Relaxed structures: InAs/AlAs0.5P0.0625Sb0.4375 on InP(001)

Each layer is strained to the substrate's lattice, and an alloy is one quasirandom cell.

A superlattice of the two layers (Al24As38In24PSb9), relaxed in r2SCAN:
96
Lattice="8.3226 0 0 0 8.3226 0 0 0 36.4594" pbc="T T T"
In 8.297 0.011 0.737
In 0.001 4.149 0.698
In 4.157 4.062 0.738
In 4.187 0.091 0.777
As 2.07 0.022 2.312
As 2.068 4.137 2.309
As 6.252 4.138 2.306
As 6.253 0.023 2.36
In 2.059 2.079 3.923
In 6.262 2.096 3.94
In 2.087 6.241 3.877
In 6.235 6.227 3.892
As 0.004 2.084 5.53
As 4.157 2.084 5.492
As 0.004 6.238 5.473
As 4.157 6.238 5.482
In 0.002 4.177 7.088
In 4.16 4.163 7.078
In 0 8.307 7.083
In 4.161 8.32 7.073
As 2.083 4.165 8.667
As 6.24 4.165 8.668
As 2.083 8.319 8.665
As 6.239 8.319 8.667
In 2.081 2.083 10.248
In 6.243 2.081 10.253
In 2.083 6.24 10.253
In 6.241 6.242 10.259
As 0.004 2.085 11.84
As 4.158 2.085 11.838
As 0.004 6.238 11.841
As 4.158 6.238 11.839
In 0.017 0 13.42
In 0 4.162 13.436
In 4.162 4.164 13.432
In 4.147 8.32 13.416
As 2.083 4.166 15.025
As 6.24 4.167 15.022
As 2.085 8.318 15.027
As 6.241 8.317 14.972
In 2.092 2.084 16.606
In 6.23 2.054 16.565
In 2.082 6.24 16.625
In 6.244 6.268 16.585
As 4.181 2.065 18.204
As 8.303 2.064 18.163
As 4.183 6.259 18.213
As 8.305 6.259 18.215
Al 8.237 4.136 19.5
Al 4.26 4.159 19.524
Al 4.17 0.003 19.587
Al 8.314 0.027 19.566
As 2.07 0.03 20.954
As 6.252 0.021 20.956
Sb 2.078 4.142 21.01
As 6.258 4.135 20.971
Al 6.32 6.248 22.294
Al 6.239 2.066 22.389
Al 1.985 6.375 22.411
Al 2.092 1.957 22.504
As 8.289 2.04 23.8
As 8.276 6.285 23.795
As 4.203 2.027 23.868
Sb 4.191 6.273 23.857
Al 8.313 4.161 25.11
Al 8.222 0.005 25.23
Al 4.163 4.055 25.291
Al 4.292 0.082 25.41
Sb 2.029 0.005 26.806
As 6.327 0.006 26.804
Sb 2.007 4.158 26.806
Sb 6.307 4.16 26.808
Al 6.369 1.966 28.284
Al 6.392 6.361 28.307
Al 1.942 2.078 28.408
Al 1.911 6.249 28.425
Sb 4.196 2.043 29.806
As 8.271 2.048 29.831
Sb 4.192 6.282 29.799
P 8.271 6.283 29.817
Al 8.21 4.2 31.107
Al 8.304 8.295 31.222
Al 4.309 4.167 31.338
Al 4.161 8.318 31.455
As 2.005 0.013 32.707
As 6.305 0.006 32.72
Sb 2.028 4.157 32.667
As 6.333 4.154 32.724
Al 6.286 2.07 34.134
Al 6.367 6.247 34.075
Al 1.943 6.341 34.142
Al 2.046 1.992 34.197
As 4.18 2.057 35.489
Sb 4.172 6.256 35.529
As 8.309 2.061 35.563
As 8.298 6.261 35.586
